Relaxed surfaces of Hf6Se2Te2Cs (P4mm)

Miller indices refer to the conventional cell with roughly a = 5.1 Å, c = 11.4 Å. A slab's termination, or an adsorbate's site, needn't be the most stable one. Unless it was free, the lattice is the bulk crystal's, which may come from another functional.

A (001) slab (2 Cs, 12 Hf, 4 Se and 4 Te atoms), relaxed in r2SCAN+rVV10 with the first 12 atoms held:
22
Lattice="7.24 0 0 0 7.24 0 0 0 27.881" pbc="T T F"
Hf 3.62 0 12.448
Hf 0 3.62 12.448
Hf 0 0 12.474
Hf 3.62 3.62 12.474
Hf 1.81 1.81 14.11
Hf 5.43 1.81 14.11
Hf 1.81 5.43 14.11
Hf 5.43 5.43 14.11
Hf 0 0 15.816
Hf 3.62 3.62 15.816
Hf 3.62 0 15.867
Hf 0 3.62 15.867
Cs 0 0 8.377
Te 1.815 1.815 11.059
Te 5.425 1.815 11.059
Te 1.815 5.425 11.059
Te 5.425 5.425 11.059
Se 1.811 1.811 16.943
Se 5.429 1.811 16.943
Se 1.811 5.429 16.943
Se 5.429 5.429 16.943
Cs 3.62 3.62 19.504

A (100) slab (3 Cs, 18 Hf, 6 Se and 6 Te atoms), relaxed in r2SCAN+rVV10 with the first 11 atoms held:
33
Lattice="5.1194 0 0 0 11.501 0 0 0 29.1786" pbc="T T F"
Hf 2.56 1.709 13.309
Se 0 2.791 13.309
Te 0 8.396 13.309
Hf 2.56 9.791 13.309
Hf 0 11.453 13.309
Hf 0 1.658 15.869
Se 2.56 2.791 15.869
Cs 0 5.533 15.869
Te 2.56 8.396 15.869
Hf 0 9.817 15.869
Hf 2.56 11.453 15.869
Te 0 8.821 7.624
Se 0 2.735 8.09
Hf 2.56 10.115 8.185
Hf 2.56 1.682 8.349
Hf 0 0.084 8.456
Cs 0 5.657 10.208
Te 2.56 8.427 10.616
Hf 0 9.763 10.709
Hf 0 1.793 10.808
Se 2.56 2.875 10.813
Hf 2.56 11.497 10.787
Hf 2.56 1.834 18.388
Se 0 2.861 18.372
Hf 0 11.481 18.397
Te 0 8.386 18.545
Hf 2.56 9.705 18.482
Hf 2.56 0.066 20.728
Hf 0 1.624 20.832
Hf 0 10.111 20.987
Se 2.56 2.755 21.111
Cs 0 5.662 21.097
Te 2.56 8.776 21.584

A (101) slab (3 Cs, 18 Hf, 6 Se and 6 Te atoms), relaxed in r2SCAN+rVV10 with the first 13 atoms held:
33
Lattice="5.1194 0 0 0 12.5889 0 0 0 30.4701" pbc="T T F"
Te 2.56 5.589 12.867
Se 0 12.016 12.926
Hf 0 6.887 13.445
Hf 2.56 8.382 14.11
Hf 0 9.94 14.804
Te 0 4.548 15.205
Se 2.56 10.975 15.265
Hf 2.56 5.822 15.773
Cs 0 0.891 16.38
Hf 0 7.341 16.449
Hf 2.56 8.946 17.163
Te 2.56 3.507 17.544
Se 0 9.934 17.603
Te 2.56 8.285 7.814
Hf 0 9.184 8.845
Hf 2.56 10.433 9.722
Hf 0 11.9 10.196
Se 2.56 0.449 10.426
Te 0 6.669 10.394
Hf 2.56 7.823 11.004
Cs 0 3.004 11.602
Hf 0 9.412 11.789
Hf 2.56 11.106 12.559
Hf 0 4.729 18.121
Hf 2.56 6.347 18.747
Hf 0 7.964 19.467
Se 2.56 8.985 19.915
Te 0 2.545 20.505
Hf 2.56 4.011 20.512
Hf 0 5.427 20.931
Cs 0 11.403 21.148
Hf 2.56 6.859 21.651
Se 0 7.759 22.308

A (201) slab (10 Cs, 60 Hf, 20 Se and 20 Te atoms), relaxed in r2SCAN+rVV10 with the first 40 atoms held:
110
Lattice="10.2388 0 0 0 23.5648 0 0 0 28.8729" pbc="T T F"
Hf 0 0.506 12.345
Hf 5.119 0.506 12.345
Hf 2.56 12.338 12.356
Hf 7.679 12.338 12.356
Se 2.56 1.613 12.592
Se 7.679 1.613 12.592
Se 0 13.395 12.592
Se 5.119 13.395 12.592
Cs 0 4.289 13.187
Cs 5.119 4.289 13.187
Te 2.56 7.084 13.809
Te 7.679 7.084 13.809
Te 0 18.866 13.809
Te 5.119 18.866 13.809
Hf 0 8.471 14.118
Hf 5.119 8.471 14.118
Hf 2.56 20.227 14.112
Hf 7.679 20.227 14.112
Hf 2.56 10.068 14.473
Hf 7.679 10.068 14.473
Hf 0 21.85 14.473
Hf 5.119 21.85 14.473
Hf 0 11.733 14.844
Hf 5.119 11.733 14.844
Hf 2.56 0 14.855
Hf 7.679 0 14.855
Se 0 1.056 15.09
Se 5.119 1.056 15.09
Se 2.56 12.839 15.09
Se 7.679 12.839 15.09
Cs 0 15.515 15.686
Cs 5.119 15.515 15.686
Te 0 6.528 16.308
Te 5.119 6.528 16.308
Te 2.56 18.31 16.308
Te 7.679 18.31 16.308
Hf 2.56 7.889 16.611
Hf 7.679 7.889 16.611
Hf 0 19.697 16.616
Hf 5.119 19.697 16.616
Cs 0 5.469 8.157
Te 2.543 8.595 8.329
Te 7.696 8.595 8.329
Te 0 20.392 8.361
Te 5.119 20.38 8.359
Hf 0 9.785 9.145
Hf 5.119 9.757 9.137
Hf 2.56 21.567 9.138
Hf 7.679 21.567 9.138
Hf 2.562 11.151 9.7
Hf 7.677 11.151 9.7
Hf 0 22.971 9.681
Hf 5.119 22.955 9.684
Hf 2.567 0.964 9.94
Hf 7.672 0.964 9.94
Se 0 2.104 9.931
Se 5.119 2.068 9.947
Hf 0 12.692 9.926
Hf 5.119 12.677 9.919
Se 2.561 13.845 9.903
Se 7.678 13.845 9.903
Cs 0 16.656 10.43
Cs 5.119 16.654 10.426
Te 0 7.615 11.204
Te 5.119 7.612 11.18
Te 2.558 19.419 11.188
Te 7.681 19.419 11.188
Hf 2.564 8.89 11.535
Hf 7.675 8.89 11.535
Hf 0 20.74 11.551
Hf 5.119 20.733 11.554
Hf 0 10.589 11.983
Hf 5.119 10.588 11.978
Hf 2.56 22.378 11.988
Hf 7.678 22.378 11.988
Hf 0 9.563 16.939
Hf 5.119 9.563 16.935
Hf 2.559 21.352 16.924
Hf 7.68 21.352 16.924
Hf 2.558 11.354 17.335
Hf 7.681 11.354 17.335
Hf 0 23.098 17.313
Hf 5.119 23.094 17.314
Se 2.56 0.591 17.549
Se 7.679 0.591 17.549
Se 0 12.354 17.538
Se 5.119 12.358 17.547
Cs 0 3.324 18.5
Cs 5.119 3.319 18.497
Hf 5.119 7.641 19.134
Hf 0 7.667 19.146
Hf 2.551 19.415 19.122
Hf 7.688 19.415 19.122
Hf 2.555 9.131 19.236
Hf 7.684 9.131 19.236
Hf 0 20.911 19.238
Hf 5.119 20.907 19.24
Te 2.557 6.223 19.4
Te 7.682 6.223 19.4
Te 0 18.006 19.355
Te 5.119 18 19.354
Hf 5.119 10.601 19.683
Hf 0 10.668 19.69
Hf 2.559 22.44 19.687
Hf 7.679 22.44 19.687
Se 0 23.448 20.144
Se 5.119 23.444 20.144
Se 2.58 11.651 20.179
Se 7.659 11.651 20.179
Cs 5.119 14.456 20.614

A (302) slab (7 Cs, 42 Hf, 14 Se and 14 Te atoms), relaxed in r2SCAN+rVV10 with the first 31 atoms held:
77
Lattice="5.1194 0 0 0 35.9901 0 0 0 28.6911" pbc="T T F"
Cs 0 3.848 12.283
Se 0 12.974 12.321
Hf 2.56 22.006 12.332
Te 0 30.829 12.28
Hf 2.56 32.166 12.677
Hf 0 23.641 12.817
Te 2.56 6.593 13.098
Se 2.56 24.728 13.139
Hf 0 33.76 13.15
Hf 0 7.955 13.502
Hf 2.56 35.444 13.649
Te 0 18.347 13.916
Cs 0 27.356 13.919
Se 0 0.491 13.957
Hf 2.56 9.524 13.968
Hf 2.56 19.684 14.313
Hf 0 11.159 14.453
Te 2.56 30.101 14.734
Se 2.56 12.245 14.775
Hf 0 21.278 14.785
Hf 0 31.463 15.138
Hf 2.56 22.962 15.285
Te 0 5.865 15.552
Cs 0 14.874 15.555
Se 0 23.999 15.593
Hf 2.56 33.031 15.603
Hf 2.56 7.202 15.948
Hf 0 34.667 16.089
Hf 0 8.795 16.421
Te 2.56 17.619 16.37
Se 2.56 35.753 16.411
Te 2.56 8.588 7.76
Hf 0 9.642 8.634
Te 0 20.244 8.584
Hf 2.56 10.99 9.351
Hf 2.56 21.375 9.436
Te 2.56 32.029 9.421
Hf 0 12.501 9.625
Se 2.56 13.666 9.717
Hf 0 22.719 10.085
Hf 0 33.056 10.3
Cs 0 16.419 10.37
Hf 2.56 24.286 10.439
Te 0 7.343 10.51
Se 0 25.364 10.543
Hf 2.56 34.466 10.934
Hf 2.56 8.568 10.962
Hf 0 0 11.249
Se 2.56 1.144 11.292
Te 2.56 19.1 11.34
Hf 0 10.244 11.532
Hf 0 20.382 11.801
Hf 2.56 12.02 12.078
Hf 0 18.911 16.78
Hf 2.56 10.573 16.916
Se 0 11.562 17.191
Hf 2.56 20.59 17.19
Cs 0 2.441 17.468
Hf 2.56 30.904 17.611
Hf 0 22.282 17.695
Te 0 29.471 17.771
Hf 0 32.372 17.874
Se 2.56 23.348 18.015
Hf 2.56 33.892 18.414
Hf 0 6.745 18.469
Te 2.56 5.307 18.606
Hf 2.56 8.229 18.679
Cs 0 25.895 18.933
Se 0 34.833 18.959
Hf 0 9.656 19.214
Hf 2.56 18.503 19.257
Te 0 17.049 19.393
Hf 0 19.966 19.477
Se 2.56 10.716 19.793
Hf 2.56 21.463 20.015
Cs 0 13.432 20.247
Se 0 22.452 20.538

A (201) slab (5 Cs, 30 Hf, 10 Se and 10 Te atoms), relaxed in r2SCAN+rVV10 with the first 20 atoms held:
55
Lattice="5.1194 0 0 0 23.5648 0 0 0 28.2773" pbc="T T F"
Hf 0 10.624 11.975
Hf 2.56 22.406 11.975
Hf 0 0.506 12.345
Hf 2.56 12.338 12.356
Se 2.56 1.613 12.592
Se 0 13.395 12.592
Cs 0 4.289 13.187
Te 2.56 7.084 13.809
Te 0 18.866 13.809
Hf 0 8.471 14.118
Hf 2.56 20.227 14.112
Hf 2.56 10.068 14.473
Hf 0 21.85 14.473
Hf 0 11.733 14.844
Hf 2.56 0 14.855
Se 0 1.056 15.09
Se 2.56 12.839 15.09
Cs 0 15.515 15.686
Te 0 6.528 16.308
Te 2.56 18.31 16.308
Cs 0 5.456 8.266
Te 2.56 8.539 8.33
Te 0 20.421 8.349
Hf 0 9.786 9.146
Hf 2.56 21.6 9.133
Hf 2.56 11.147 9.678
Hf 0 23.001 9.664
Hf 2.56 0.994 9.939
Se 0 2.134 9.935
Hf 0 12.69 9.916
Se 2.56 13.844 9.899
Cs 0 16.663 10.45
Te 0 7.629 11.215
Te 2.56 19.445 11.183
Hf 2.56 8.908 11.539
Hf 0 20.766 11.549
Hf 2.56 7.793 16.625
Hf 0 19.62 16.622
Hf 0 9.537 16.937
Hf 2.56 21.333 16.921
Hf 2.56 11.344 17.328
Hf 0 23.091 17.312
Se 0 12.324 17.54
Se 2.56 0.576 17.553
Cs 0 3.308 18.502
Hf 2.56 19.385 19.131
Hf 0 7.635 19.154
Hf 2.56 9.107 19.206
Hf 0 20.897 19.214
Te 0 17.995 19.337
Te 2.56 6.195 19.4
Hf 0 10.641 19.693
Hf 2.56 22.414 19.686
Se 0 23.426 20.139
Se 2.56 11.59 20.164

A (301) slab (7 Cs, 42 Hf, 14 Se and 14 Te atoms), relaxed in r2SCAN+rVV10 with the first 31 atoms held:
77
Lattice="5.1194 0 0 0 34.8807 0 0 0 29.9053" pbc="T T F"
Hf 2.56 20.686 12.615
Cs 0 4.722 12.834
Hf 0 22.33 12.859
Hf 2.56 24.068 13.116
Te 2.56 7.554 13.254
Se 0 25.138 13.275
Hf 0 8.96 13.463
Hf 2.56 10.578 13.703
Hf 0 12.265 13.953
Se 2.56 13.386 14.119
Te 0 30.683 14.098
Hf 2.56 32.062 14.303
Cs 0 16.098 14.522
Hf 0 33.706 14.547
Hf 2.56 0.563 14.804
Te 2.56 18.931 14.942
Se 0 1.634 14.963
Hf 0 20.336 15.151
Hf 2.56 21.954 15.391
Hf 0 23.642 15.641
Te 0 7.178 15.786
Se 2.56 24.763 15.807
Hf 2.56 8.558 15.991
Hf 0 10.202 16.235
Cs 0 27.475 16.21
Hf 2.56 11.94 16.492
Te 2.56 30.307 16.63
Se 0 13.011 16.651
Hf 0 31.712 16.838
Hf 2.56 33.331 17.079
Hf 0 0.137 17.329
Te 2.56 8.887 7.656
Hf 0 10.018 8.429
Hf 2.56 11.454 8.946
Se 2.56 14.162 8.946
Hf 0 13 9.043
Te 2.56 20.082 9.344
Cs 0 17 9.369
Hf 0 21.309 10.11
Hf 2.56 22.726 10.539
Te 0 7.977 10.573
Se 2.56 25.431 10.561
Hf 0 24.285 10.671
Hf 2.56 9.247 10.859
Cs 0 28.307 11.137
Te 2.56 31.406 11.079
Hf 0 10.998 11.207
Hf 2.56 12.835 11.499
Se 0 13.846 11.664
Hf 0 32.646 11.827
Se 2.56 1.894 12.233
Hf 2.56 34.076 12.229
Te 0 19.316 12.308
Hf 0 0.76 12.355
Se 2.56 1.27 17.488
Hf 2.56 20.136 17.68
Hf 0 21.62 17.732
Te 0 18.733 18.022
Hf 2.56 23.206 18.051
Cs 0 3.944 18.506
Te 2.56 6.815 18.465
Se 0 24.206 18.453
Hf 0 8.154 18.567
Hf 2.56 9.883 18.736
Hf 0 11.65 18.97
Se 2.56 12.75 19.12
Hf 2.56 31.493 19.364
Hf 0 33.012 19.404
Cs 0 15.402 19.74
Te 0 30.139 19.679
Hf 2.56 34.583 19.737
Se 0 0.692 20.173
Hf 2.56 8.15 21.114
Hf 0 9.645 21.064
Hf 2.56 11.208 21.385
Te 0 6.788 21.49
Se 0 12.252 21.761

A (301) slab (7 Cs, 42 Hf, 14 Se and 14 Te atoms), relaxed in r2SCAN+rVV10 with the first 28 atoms held:
77
Lattice="5.1194 0 0 0 34.8807 0 0 0 28.6197" pbc="T T F"
Hf 2.56 0.563 12.272
Se 0 1.634 12.431
Te 2.56 18.931 12.41
Hf 0 20.336 12.619
Hf 2.56 21.954 12.859
Hf 0 23.642 13.109
Te 0 7.178 13.254
Se 2.56 24.763 13.275
Hf 2.56 8.558 13.459
Hf 0 10.202 13.703
Cs 0 27.475 13.678
Hf 2.56 11.94 13.96
Se 0 13.011 14.119
Te 2.56 30.307 14.098
Hf 0 31.712 14.307
Hf 2.56 33.331 14.547
Hf 0 0.137 14.797
Te 0 18.555 14.942
Se 2.56 1.258 14.963
Hf 2.56 19.934 15.147
Cs 0 3.97 15.366
Hf 0 21.579 15.391
Hf 2.56 23.316 15.648
Te 2.56 6.803 15.786
Se 0 24.387 15.807
Hf 0 8.208 15.994
Hf 2.56 9.826 16.235
Hf 0 11.514 16.485
Te 0 8.386 7.724
Hf 2.56 9.609 8.424
Te 2.56 31.467 8.53
Hf 0 11.024 8.928
Hf 2.56 12.617 9.032
Se 0 13.701 8.953
Hf 0 32.645 9.24
Te 0 19.681 9.416
Se 2.56 1.905 9.723
Hf 2.56 34.086 9.717
Hf 0 0.743 9.818
Cs 0 4.75 10.034
Hf 2.56 20.873 10.139
Hf 0 22.335 10.544
Te 2.56 7.575 10.589
Se 0 25.015 10.587
Hf 2.56 23.942 10.676
Hf 0 8.892 10.882
Hf 2.56 10.594 11.216
Te 0 30.664 11.44
Hf 0 12.374 11.497
Cs 0 16.276 11.529
Se 2.56 13.437 11.645
Hf 2.56 31.95 11.701
Hf 0 33.678 12.018
Se 2.56 12.642 16.634
Te 0 29.896 16.74
Hf 2.56 31.206 16.869
Hf 0 32.973 17.045
Cs 0 15.424 17.252
Hf 2.56 34.802 17.313
Se 0 0.937 17.45
Hf 0 19.782 17.685
Hf 2.56 21.273 17.719
Hf 0 22.801 18.05
Te 2.56 18.391 18.059
Hf 2.56 8.021 18.537
Se 2.56 23.865 18.499
Hf 0 9.501 18.586
Te 0 6.605 18.849
Cs 0 26.786 18.84
Hf 2.56 11.079 18.897
Se 0 12.099 19.287
Hf 0 31.23 19.418
Hf 2.56 32.711 19.37
Hf 0 34.204 19.708
Te 2.56 29.808 19.767
Se 2.56 0.451 20.131
Cs 0 3.183 20.26

A (111) slab (4 Cs, 24 Hf, 8 Se and 8 Te atoms), relaxed in r2SCAN+rVV10 with the first 18 atoms held:
44
Lattice="7.24 0 0 3.62 12.0572 0 0 0 29.8169" pbc="T T F"
Hf 3.62 10.427 12.67
Hf 7.24 10.378 12.654
Te 1.81 5.292 12.951
Te 5.43 5.292 12.951
Cs 3.62 2.017 13.818
Hf 5.43 8.208 13.869
Hf 9.05 8.208 13.869
Se 5.43 10.916 14.721
Se 9.05 10.916 14.721
Hf 3.62 6.104 15.104
Hf 7.24 6.079 15.096
Hf 3.62 9.291 16.107
Hf 7.24 9.34 16.123
Te 1.81 4.205 16.404
Te 5.43 4.205 16.404
Cs 7.24 0.93 17.271
Hf 5.43 7.121 17.322
Hf 9.05 7.121 17.322
Hf 3.62 8.513 8.285
Hf 7.24 8.574 8.301
Te 5.44 6.478 9.308
Te 9.04 6.478 9.308
Hf 3.62 11.271 9.367
Hf 7.24 11.376 9.466
Cs 7.24 3.118 10.178
Hf 5.427 9.284 10.496
Hf 9.052 9.284 10.496
Se 1.781 -0.001 11.342
Se 5.459 -0.001 11.342
Hf 3.62 7.116 11.568
Hf 7.24 7.151 11.587
Se 5.461 9.903 18.091
Se 9.019 9.903 18.091
Hf 3.62 4.81 18.541
Hf 7.24 4.993 18.636
Hf 7.24 8.311 19.521
Hf 3.62 8.507 19.521
Te 1.791 3.394 20.283
Te 5.449 3.394 20.283
Hf 2.046 6.262 20.479
Hf 5.194 6.262 20.479
Cs 7.24 12.023 21.158
Se 5.454 8.687 21.509
Se 9.026 8.687 21.509

A (211) slab (5 Cs, 30 Hf, 10 Se and 10 Te atoms), relaxed in r2SCAN+rVV10 with the first 22 atoms held:
55
Lattice="11.4474 0 0 -4.5789 11.7266 0 0 0 28.486" pbc="T T F"
Hf 4.579 0.162 12.216
Te 2.289 5.056 12.409
Se 5.724 10.777 12.437
Hf 8.013 3.689 12.681
Hf 2.289 2.058 13.005
Cs 0 8.088 12.972
Hf 8.013 0.335 13.348
Te 5.724 5.28 13.531
Se -2.289 11 13.56
Hf 0 3.886 13.809
Hf 5.724 2.282 14.128
Hf 0 0.609 14.461
Te 9.158 5.503 14.654
Se 1.145 11.224 14.682
Hf 3.434 4.136 14.926
Cs 6.868 8.535 15.218
Hf 9.158 2.505 15.251
Hf 3.434 0.782 15.594
Te 1.145 5.727 15.777
Se 4.579 11.447 15.805
Hf 6.868 4.333 16.054
Hf 1.145 2.729 16.374
Hf 6.063 2.535 8.336
Te 3.324 3.971 8.609
Hf 1.463 11.331 9.09
Hf 8.926 2.712 9.262
Hf 3.711 1.359 9.74
Hf 4.353 11.578 10.022
Te 6.9 4.623 10.09
Se -1.177 10.444 10.068
Hf 1.236 3.045 10.413
Cs 4.442 7.569 10.351
Hf 6.8 1.646 10.963
Hf 1.205 0.017 11.129
Te -1.079 4.674 11.06
Hf 4.561 3.539 11.49
Se 2.286 10.499 11.465
Hf 10.187 1.811 11.879
Hf 6.889 1.02 16.726
Se -3.399 11.605 16.849
Hf -1.118 4.787 17.185
Te 4.565 5.797 17.204
Hf 4.519 2.883 17.315
Hf 10.347 0.989 17.824
Cs 2.296 8.935 17.844
Se 4.552 0.266 18.112
Hf 2.206 4.604 18.329
Te 7.96 5.937 18.312
Hf 8.363 3.051 18.403
Hf 2.239 1.517 18.796
Se 8.032 0.491 19.123
Hf -0.147 3.202 19.397
Te 0.205 6.063 19.741
Cs -2.351 9.211 19.746
Se 0.23 0.737 20.33

A (112) slab (4 Cs, 24 Hf, 8 Se and 8 Te atoms), relaxed in r2SCAN+rVV10 with the first 18 atoms held:
44
Lattice="7.24 0 0 0 13.59 0 0 0 27.9879" pbc="T T F"
Te 1.81 2.284 12.042
Te 5.43 2.284 12.042
Cs 3.62 12.487 12.049
Se 1.81 9.203 12.12
Se 5.43 9.203 12.12
Hf 0 7.279 13.048
Hf 3.62 7.322 13.075
Hf 1.81 4.871 13.671
Hf 5.43 4.871 13.671
Hf 0 2.5 14.317
Hf 3.62 2.523 14.331
Te 1.81 0.356 15.106
Te 5.43 0.356 15.106
Cs 0 10.558 15.112
Se 1.81 7.274 15.183
Se 5.43 7.274 15.183
Hf 0 5.394 16.139
Hf 3.62 5.351 16.111
Hf 3.62 6.721 8.458
Hf 0 6.8 8.517
Te 1.794 4.451 8.811
Te 5.446 4.451 8.811
Cs 0 0.459 8.871
Se 1.821 10.96 9.021
Se 5.419 10.96 9.021
Hf 3.62 9.311 9.919
Hf 0 9.408 10.031
Hf 1.829 6.741 10.76
Hf 5.411 6.741 10.76
Hf 0 4.406 11.177
Hf 3.62 4.381 11.167
Hf 1.814 2.899 16.779
Hf 5.426 2.899 16.779
Hf 3.62 0.394 17.365
Hf 0 0.52 17.462
Se 1.789 5.42 18.199
Se 5.451 5.42 18.199
Cs 3.62 8.789 18.36
Te 1.786 12.149 18.663
Te 5.454 12.149 18.663
Hf 0 3.456 19.052
Hf 3.62 3.64 19.111
Hf 1.976 1.292 19.599
Hf 5.264 1.292 19.599
